Relaxed point defects in SrHfO3 (I4/mcm)

Each is one defect in a periodic cell, named by the atoms that it adds and removes. Nearby atoms may have rearranged, and its site needn't be the most stable one. Unless it was free, the lattice is the bulk crystal's, which may come from another functional.

Fe in place of one Hf atom (FeHf11O36Sr12, charge -2, atomic moments summing to 4 μB), loosely relaxed in r2SCAN:
60
Lattice="2.8712 -8.6136 -4.1476 8.6136 -2.8712 4.1476 -2.8712 -8.6136 4.1476" pbc="T T T"
Fe 2.87 -8.614 -4.145
Sr 2.85 -11.37 -2.153
Sr 5.591 -8.638 -2.172
Sr 2.859 -5.866 -2.16
O 2.844 -8.558 -1.998
O 1.706 -16.014 -0.022
Hf 2.863 -14.351 -0.011
O 4 -12.607 -0.013
Hf 5.741 -11.485 -0.002
O 1.733 -10.352 0.015
O 7.469 -10.357 0.025
O 4.605 -9.755 -0.027
Hf 2.86 -8.609 0.011
Hf 8.602 -8.602 0.001
O 6.832 -7.496 0.032
O 3.999 -6.864 0.025
Hf 0.004 -5.745 0.002
Hf 5.741 -5.743 0.002
O 1.755 -4.633 -0.02
Hf 2.88 -2.884 0.003
O 1.128 -13.212 0.063
O 6.874 -13.231 0.055
O 1.118 -7.487 0.09
O 1.227 -1.753 0.064
Sr 8.75 -11.455 2.006
O 5.709 -17.179 2.072
O 2.913 -14.386 2.072
Sr 5.743 -14.363 2.075
O 8.655 -14.409 2.083
Sr 2.886 -11.474 2.078
O 5.657 -11.454 2.056
O -0.027 -11.438 2.068
O 8.638 -8.663 2.084
Sr -0.139 -8.645 2.146
O 2.957 -8.644 2.096
Sr 5.726 -8.625 2.075
O -0.042 -5.688 2.07
Sr 2.868 -5.737 2.077
O 5.698 -5.714 2.08
O 2.901 -2.922 2.08
O 7.385 -18.347 4.088
O 4.612 -13.235 4.126
O 1.78 -12.603 4.121
O 7.494 -12.612 4.063
Hf 5.752 -11.49 4.141
O 1.143 -9.743 4.125
O 6.879 -9.747 4.139
O 1.737 -6.869 4.097
O 7.484 -6.887 4.088
O 6.857 -15.467 4.17
Hf 8.607 -14.354 4.15
O 4.007 -10.344 4.179
Hf 2.871 -8.615 4.155
O 4.612 -7.493 4.168
Hf 5.748 -5.748 4.163
O 6.905 -4.085 4.173
O 5.766 -11.543 6.151
Sr 5.753 -14.233 6.312
Sr 3.021 -11.461 6.323
Sr 5.761 -8.729 6.305

Fe in place of one Hf atom (FeHf11O36Sr12, atomic moments summing to 3.9 μB), loosely relaxed in r2SCAN:
60
Lattice="2.8712 -8.6136 -4.1476 8.6136 -2.8712 4.1476 -2.8712 -8.6136 4.1476" pbc="T T T"
Fe 2.87 -8.614 -4.145
Sr 2.865 -11.376 -2.13
Sr 5.605 -8.636 -2.128
Sr 2.864 -5.837 -2.113
O 2.89 -8.618 -2.028
O 1.558 -16.078 -0.002
Hf 2.846 -14.353 -0.001
O 1.135 -13.211 0.034
O 6.929 -13.183 -0.045
O 4.017 -12.673 -0.024
Hf 0.002 -11.48 0.004
Hf 5.744 -11.477 -0.009
O 7.477 -10.36 -0.002
O 1.732 -10.349 0.038
O 4.599 -9.762 0.045
Hf 2.864 -8.615 0.016
Hf 8.59 -8.625 0
O 1.151 -7.46 0.031
O 6.902 -7.495 -0.015
O 4.019 -6.876 0.043
Hf 5.741 -5.743 0.002
O 1.684 -4.535 0.036
O 1.127 -1.52 -0.015
Sr 8.711 -11.472 2.035
O 5.831 -17.301 2.088
O 2.82 -14.387 2.078
Sr 5.772 -14.338 2.063
O 8.667 -14.3 2.069
Sr 2.897 -11.485 2.064
O 5.71 -11.506 2.05
O -0.063 -11.43 2.088
O 8.674 -8.67 2.065
Sr -0.1 -8.627 2.117
O 2.902 -8.593 2.102
Sr 5.715 -8.615 2.089
O -0.054 -5.799 2.083
Sr 2.84 -5.762 2.089
O 5.791 -5.713 2.074
O 2.781 -2.799 2.064
O 6.927 -15.565 4.116
O 4.592 -13.223 4.108
O 7.461 -12.639 4.122
Hf 5.747 -11.484 4.136
O 4.013 -10.338 4.108
O 6.879 -9.75 4.115
Hf 8.609 -8.62 4.148
O 7.477 -6.888 4.118
O 7.485 -18.579 4.167
O 1.71 -12.605 4.167
Hf 0.021 -11.475 4.153
O 1.134 -9.739 4.154
Hf 2.867 -8.623 4.16
O 4.595 -7.426 4.177
O 1.682 -6.916 4.197
Hf 5.766 -5.747 4.153
O 7.054 -4.022 4.155
O 5.721 -11.482 6.18
Sr 5.746 -14.263 6.265
Sr 3.006 -11.465 6.279
Sr 5.746 -8.724 6.283

Fe in place of one Hf atom (FeHf11O36Sr12, charge +2, atomic moments summing to 3.7 μB), loosely relaxed in r2SCAN:
60
Lattice="2.8712 -8.6136 -4.1476 8.6136 -2.8712 4.1476 -2.8712 -8.6136 4.1476" pbc="T T T"
O 2.917 -8.672 -2.209
Sr 2.879 -11.4 -2.118
Sr 5.648 -8.616 -2.105
Sr 2.851 -5.768 -2.079
O 6.954 -13.16 -0.065
O 1.185 -7.433 -0.073
O 1.143 -1.469 -0.081
O 1.476 -16.079 0.003
Hf 2.887 -14.304 0
O 1.154 -13.215 -0.016
O 4.038 -12.661 -0.025
Hf 0.008 -11.485 -0.004
Hf 5.757 -11.466 -0.015
O 7.489 -10.358 0.017
O 1.724 -10.322 -0.021
O 4.594 -9.759 0.034
Hf 2.876 -8.611 0.018
Hf 8.557 -8.607 0
O 6.903 -7.481 -0.049
O 4.022 -6.89 -0.034
Hf 5.741 -5.743 0.002
O 1.655 -4.492 0.044
O 5.815 -17.328 2.085
O 2.839 -14.334 2.073
Sr 5.759 -14.342 2.073
O 8.61 -14.258 2.063
O 0.006 -11.492 2.084
Sr 2.874 -11.484 2.062
O 5.751 -11.521 2.094
Sr 8.665 -11.498 2.068
Sr -0.051 -8.602 2.082
O 2.862 -8.578 2.058
Sr 5.737 -8.615 2.09
O 8.606 -8.608 2.068
O 0.003 -5.841 2.089
Sr 2.852 -5.758 2.077
O 5.773 -5.765 2.08
O 2.797 -2.771 2.067
O 6.957 -15.607 4.109
Hf 5.736 -11.489 4.131
O 4.018 -10.341 4.12
O 1.124 -9.741 4.135
O 7.131 -4.019 4.149
Fe 8.611 -2.874 4.148
O 7.471 -18.628 4.234
O 4.591 -13.21 4.187
O 7.427 -12.666 4.227
O 1.709 -12.618 4.201
Hf 0.055 -11.492 4.151
O 6.887 -9.778 4.175
Hf 2.855 -8.634 4.166
Hf 8.603 -8.615 4.156
O 4.574 -7.438 4.177
O 1.657 -6.94 4.217
O 7.457 -6.885 4.168
Hf 5.725 -5.794 4.152
Sr 5.76 -14.333 6.232
Sr 2.962 -11.484 6.257
Sr 5.731 -8.699 6.268
O 5.693 -11.427 6.365

Fe in place of one Hf atom (FeHf11O36Sr12, charge +4, atomic moments summing to 3.7 μB), loosely relaxed in r2SCAN:
60
Lattice="2.8712 -8.6136 -4.1476 8.6136 -2.8712 4.1476 -2.8712 -8.6136 4.1476" pbc="T T T"
O 2.941 -8.705 -2.224
Sr 2.914 -11.419 -2.099
Sr 5.687 -8.626 -2.118
Sr 2.849 -5.753 -2.07
O 7.022 -13.105 -0.155
O 1.191 -13.17 -0.123
O 1.227 -7.383 -0.137
O 6.95 -7.435 -0.148
O 4.057 -6.923 -0.063
O 1.169 -1.436 -0.111
O 1.423 -16.068 0.016
Hf 2.884 -14.298 0.006
O 4.079 -12.701 -0.043
Hf 0.007 -11.478 -0.005
Hf 5.762 -11.46 -0.012
O 1.691 -10.279 -0.029
Hf 2.882 -8.601 0.029
Hf 8.563 -8.607 -0.009
Hf 5.742 -5.743 0.002
O 7.462 -10.322 0.067
O 4.559 -9.797 0.1
O 1.614 -4.459 0.067
O 5.829 -17.406 2.078
Sr 5.761 -14.345 2.096
O 2.77 -14.23 2.068
O 8.57 -14.186 2.057
O 0.055 -11.592 2.075
O 5.798 -11.615 2.096
Sr 2.86 -11.479 2.057
Sr 8.656 -11.489 2.067
Sr -0.04 -8.609 2.084
Sr 5.751 -8.618 2.095
O 2.818 -8.487 2.055
O 8.559 -8.51 2.077
O 0.04 -5.91 2.096
O 5.842 -5.87 2.084
Sr 2.849 -5.755 2.053
Sr 5.795 -2.86 2.12
O 2.782 -2.693 2.074
O 6.997 -15.64 4.083
Hf 5.732 -11.499 4.117
O 4.055 -10.303 4.055
O 1.151 -9.779 4.083
Hf 5.726 -5.801 4.147
O 7.185 -4.028 4.142
O 4.555 -13.176 4.215
Hf 0.049 -11.493 4.16
O 6.919 -9.82 4.183
Hf 2.85 -8.64 4.162
Hf 8.603 -8.621 4.156
O 4.532 -7.398 4.198
O 7.441 -18.663 4.266
O 1.662 -12.667 4.3
O 7.383 -12.716 4.297
O 1.587 -6.996 4.304
O 7.421 -6.928 4.273
Sr 5.764 -14.346 6.221
Sr 5.698 -8.682 6.25
O 5.669 -11.393 6.387
Fe 5.74 -11.486 8.291

Fe in place of one Hf atom (FeHf11O36Sr12, charge -4, atomic moments summing to 2.4 μB), relaxed in r2SCAN:
60
Lattice="2.8712 -8.6136 -4.1476 8.6136 -2.8712 4.1476 -2.8712 -8.6136 4.1476" pbc="T T T"
Sr 2.799 -11.32 -2.177
Sr 5.546 -8.659 -2.211
O 2.817 -8.616 -1.994
O 3.965 -12.538 -0.062
O 3.99 -6.849 -0.06
O 1.763 -4.63 -0.05
O 1.762 -15.958 0.001
Hf 2.899 -14.33 -0.017
O 6.827 -13.258 0.041
O 1.13 -13.202 0.047
Hf 5.731 -11.49 -0.011
O 7.466 -10.376 0.048
O 1.722 -10.346 0.042
O 4.615 -9.733 -0.013
Hf 2.859 -8.613 0.014
Hf 8.583 -8.595 0.003
O 6.812 -7.508 -0.004
Hf 0.017 -5.743 -0.009
Hf 5.741 -5.742 0.003
O 1.126 -7.493 0.083
O 1.255 -1.747 0.07
Sr -0.011 -14.547 1.908
Sr 8.753 -11.471 2.002
Sr 2.87 -5.735 2.045
O 5.689 -17.183 2.08
Sr 5.741 -14.365 2.107
O 8.614 -14.387 2.097
O 2.973 -14.289 2.079
Sr 2.873 -11.483 2.079
O 5.63 -11.504 2.055
O 0.004 -11.423 2.083
O 8.613 -8.68 2.069
O 2.987 -8.593 2.097
Sr 5.737 -8.617 2.077
O 5.635 -5.811 2.075
O -0.002 -5.711 2.055
O 2.911 -2.913 2.072
Sr -0.146 -8.628 2.155
Sr 8.622 -5.562 2.235
O 7.356 -18.352 4.069
O 7.486 -12.608 4.073
Hf 0.028 -11.505 4.149
Hf 5.752 -11.486 4.139
O 6.891 -9.754 4.111
O 1.146 -9.724 4.102
O 7.481 -6.9 4.102
O 1.785 -6.839 4.111
Fe 8.612 -2.873 4.148
O 6.848 -15.469 4.202
Hf 8.597 -14.358 4.161
O 4.621 -13.249 4.209
O 1.799 -12.59 4.163
O 3.998 -10.364 4.166
Hf 2.879 -8.608 4.163
O 4.646 -7.561 4.222
Hf 5.712 -5.769 4.168
O 6.851 -4.142 4.157
O 5.794 -11.484 6.145
Sr 5.814 -8.773 6.325
Sr 3.072 -11.443 6.364

Fe in place of one Hf atom (FeHf11O36Sr12, charge -3, atomic moments summing to 3.1 μB), loosely relaxed in r2SCAN:
60
Lattice="2.8712 -8.6136 -4.1476 8.6136 -2.8712 4.1476 -2.8712 -8.6136 4.1476" pbc="T T T"
Fe 2.87 -8.614 -4.145
Sr 2.813 -11.316 -2.181
Sr 5.534 -8.645 -2.23
Sr 2.856 -5.904 -2.181
O 2.838 -8.551 -1.978
O 1.76 -15.982 -0.06
Hf 2.881 -14.338 -0.017
O 3.99 -12.571 -0.013
Hf 5.739 -11.483 -0.011
O 7.47 -10.363 0.044
O 1.719 -10.348 0.021
O 4.607 -9.747 -0.035
Hf 2.857 -8.607 0.018
Hf 8.594 -8.598 0.003
O 6.821 -7.5 0.044
O 3.993 -6.855 0.031
Hf 0.01 -5.735 0.001
Hf 5.741 -5.743 0.002
O 1.767 -4.637 -0.041
Hf 2.889 -2.888 0.002
O 6.849 -13.251 0.064
O 1.126 -13.214 0.085
O 1.118 -7.482 0.105
O 1.243 -1.745 0.085
Sr 8.75 -11.456 2.017
O 5.648 -11.444 2.049
O 5.695 -17.168 2.074
O 8.633 -14.451 2.091
O 2.923 -14.389 2.073
Sr 5.743 -14.374 2.082
Sr 2.885 -11.47 2.075
O -0.039 -11.423 2.069
O 2.965 -8.655 2.103
O 8.65 -8.677 2.083
Sr -0.14 -8.644 2.134
Sr 5.727 -8.629 2.078
Sr 2.869 -5.726 2.069
O 5.688 -5.711 2.079
O -0.02 -5.647 2.061
O 2.915 -2.931 2.078
O 7.494 -12.618 4.047
O 7.368 -18.354 4.068
O 4.618 -13.244 4.12
O 1.791 -12.599 4.109
Hf 5.755 -11.492 4.134
O 6.892 -9.752 4.132
O 1.141 -9.737 4.108
O 7.485 -6.885 4.066
O 1.762 -6.849 4.087
O 6.844 -15.463 4.192
Hf 8.602 -14.364 4.151
O 4.005 -10.353 4.187
Hf 2.873 -8.617 4.163
O 4.622 -7.529 4.167
Hf 5.73 -5.761 4.169
O 6.852 -4.117 4.211
O 5.772 -11.55 6.13
Sr 5.757 -14.195 6.333
Sr 5.798 -8.783 6.333
Sr 3.077 -11.453 6.382

Fe in place of one Hf atom (FeHf11O36Sr12, charge -1, atomic moments summing to 4.9 μB), loosely relaxed in r2SCAN:
60
Lattice="2.8712 -8.6136 -4.1476 8.6136 -2.8712 4.1476 -2.8712 -8.6136 4.1476" pbc="T T T"
Fe 2.87 -8.614 -4.145
Sr 2.862 -11.39 -2.134
O 2.875 -8.613 -2.07
Sr 5.632 -8.626 -2.141
Sr 2.863 -5.825 -2.139
O 1.662 -16.037 -0.001
Hf 2.857 -14.356 -0.003
O 1.138 -13.208 0.034
O 6.892 -13.208 0.021
O 4.009 -12.628 -0.018
Hf -0.004 -11.481 0.005
Hf 5.734 -11.48 0.001
O 7.469 -10.359 0.027
O 1.73 -10.343 0.004
O 4.6 -9.755 -0.004
Hf 2.868 -8.612 -0.006
Hf 8.603 -8.619 0.008
O 1.141 -7.477 0.037
O 6.872 -7.483 0.02
O 4.004 -6.874 0
Hf 0.001 -5.748 -0.001
Hf 5.742 -5.743 0.002
O 1.719 -4.586 0.009
O 1.193 -1.664 0.007
Sr 8.703 -11.475 2.022
O 5.738 -17.238 2.078
O 2.894 -14.366 2.073
Sr 5.738 -14.368 2.079
O 8.637 -14.357 2.078
O -0.024 -11.455 2.072
Sr 2.872 -11.48 2.075
O 5.691 -11.481 2.075
Sr -0.091 -8.623 2.13
O 2.921 -8.618 2.077
Sr 5.74 -8.62 2.078
O 8.636 -8.644 2.08
O -0.024 -5.741 2.074
Sr 2.872 -5.733 2.074
O 5.717 -5.733 2.078
Sr 8.619 -5.661 2.143
O 2.874 -2.862 2.074
O 7.419 -18.435 4.144
O 6.892 -15.514 4.143
O 1.739 -12.617 4.132
O 7.471 -12.623 4.115
Hf 0.008 -11.481 4.144
O 6.881 -9.757 4.148
O 1.143 -9.741 4.125
O 1.719 -6.892 4.132
O 7.474 -6.892 4.118
O 4.607 -13.225 4.152
Hf 5.743 -11.487 4.158
O 4.011 -10.345 4.156
Hf 2.877 -8.619 4.151
O 4.603 -7.471 4.171
Hf 5.755 -5.743 4.155
O 6.95 -4.062 4.153
O 5.736 -11.487 6.222
Sr 2.979 -11.474 6.292
Sr 5.75 -8.709 6.286

Fe in place of one Hf atom (FeHf11O36Sr12, charge +1, atomic moments summing to 2.9 μB), loosely relaxed in r2SCAN:
60
Lattice="2.8712 -8.6136 -4.1476 8.6136 -2.8712 4.1476 -2.8712 -8.6136 4.1476" pbc="T T T"
Fe 2.87 -8.614 -4.145
O 2.909 -8.648 -2.188
Sr 2.873 -11.387 -2.145
Sr 5.641 -8.625 -2.132
Sr 2.862 -5.797 -2.111
O 6.938 -13.164 -0.05
O 1.178 -7.449 -0.051
O 1.129 -1.504 -0.051
O 1.521 -16.09 0
Hf 2.862 -14.336 -0.001
O 1.149 -13.202 0.005
O 4.028 -12.676 -0.019
Hf 0.002 -11.478 -0.001
Hf 5.741 -11.469 -0.015
O 7.466 -10.354 0.014
O 1.728 -10.326 -0.016
O 4.586 -9.758 0.025
Hf 2.868 -8.611 0.016
Hf 8.577 -8.621 -0.001
O 6.904 -7.488 -0.03
O 4.019 -6.889 -0.013
Hf -0.004 -5.751 0.006
Hf 5.741 -5.743 0.002
O 1.669 -4.515 0.05
Sr 8.689 -11.483 2.028
O 5.813 -17.317 2.083
O 2.842 -14.36 2.075
Sr 5.76 -14.346 2.065
O 8.625 -14.262 2.066
O -0.016 -11.475 2.086
Sr 2.876 -11.485 2.061
O 5.734 -11.504 2.09
Sr -0.077 -8.617 2.125
O 2.879 -8.596 2.062
Sr 5.736 -8.615 2.091
O 8.627 -8.625 2.066
O -0.013 -5.838 2.086
Sr 2.852 -5.753 2.087
O 5.77 -5.74 2.077
O 2.798 -2.783 2.069
O 6.943 -15.585 4.102
Hf 5.743 -11.488 4.136
O 4.026 -10.342 4.127
O 1.145 -9.746 4.138
O 7.463 -6.897 4.147
O 7.483 -18.596 4.203
O 4.592 -13.21 4.164
O 7.434 -12.65 4.203
O 1.708 -12.611 4.181
Hf 0.034 -11.479 4.153
O 6.883 -9.773 4.168
Hf 2.871 -8.63 4.167
O 4.584 -7.424 4.172
O 1.674 -6.936 4.202
Hf 5.75 -5.763 4.153
O 7.09 -4.01 4.152
Sr 5.749 -14.302 6.262
Sr 2.971 -11.475 6.284
O 5.702 -11.451 6.34
Sr 5.739 -8.712 6.298

Fe in place of one Hf atom (FeHf11O36Sr12, charge +3, atomic moments summing to 4.6 μB), loosely relaxed in r2SCAN:
60
Lattice="2.8712 -8.6136 -4.1476 8.6136 -2.8712 4.1476 -2.8712 -8.6136 4.1476" pbc="T T T"
Fe 2.87 -8.614 -4.146
O 2.911 -8.672 -2.224
Sr 2.886 -11.416 -2.11
Sr 5.664 -8.612 -2.102
Sr 2.855 -5.742 -2.079
O 6.973 -13.145 -0.092
O 6.915 -7.467 -0.07
O 1.203 -7.414 -0.094
O 4.03 -6.9 -0.055
O 1.154 -1.447 -0.08
O 1.456 -16.071 0.009
Hf 2.891 -14.301 0.003
O 1.17 -13.198 -0.039
O 4.048 -12.67 -0.041
Hf 0.007 -11.483 -0.008
Hf 5.759 -11.468 -0.016
O 1.711 -10.305 -0.022
O 7.478 -10.347 0.033
O 4.58 -9.772 0.035
Hf 2.879 -8.605 0.031
Hf 8.552 -8.606 -0.005
Hf -0.009 -5.745 0.012
Hf 5.741 -5.743 0.002
O 1.642 -4.479 0.059
O 5.813 -17.358 2.087
O 2.83 -14.3 2.072
Sr 5.757 -14.334 2.073
O 8.601 -14.235 2.062
O 0.007 -11.522 2.082
Sr 2.875 -11.488 2.062
O 5.757 -11.549 2.092
Sr 8.651 -11.503 2.064
Sr -0.039 -8.596 2.087
O 2.854 -8.551 2.06
Sr 5.735 -8.611 2.089
O 8.604 -8.578 2.07
O 0.011 -5.863 2.09
Sr 2.854 -5.766 2.078
O 5.782 -5.8 2.08
Sr 8.629 -5.745 2.083
O 2.798 -2.742 2.066
O 6.97 -15.62 4.093
Hf 5.733 -11.494 4.121
O 4.031 -10.328 4.117
O 1.133 -9.753 4.119
Hf 5.721 -5.799 4.149
O 7.156 -4.028 4.144
O 7.457 -18.651 4.233
O 4.581 -13.2 4.208
O 7.408 -12.685 4.247
O 1.697 -12.632 4.222
Hf 0.06 -11.494 4.157
O 6.901 -9.794 4.174
Hf 2.852 -8.632 4.168
O 4.564 -7.429 4.194
O 1.639 -6.955 4.243
O 7.442 -6.9 4.192
Sr 2.946 -11.487 6.255
Sr 5.726 -8.684 6.263
O 5.699 -11.426 6.378
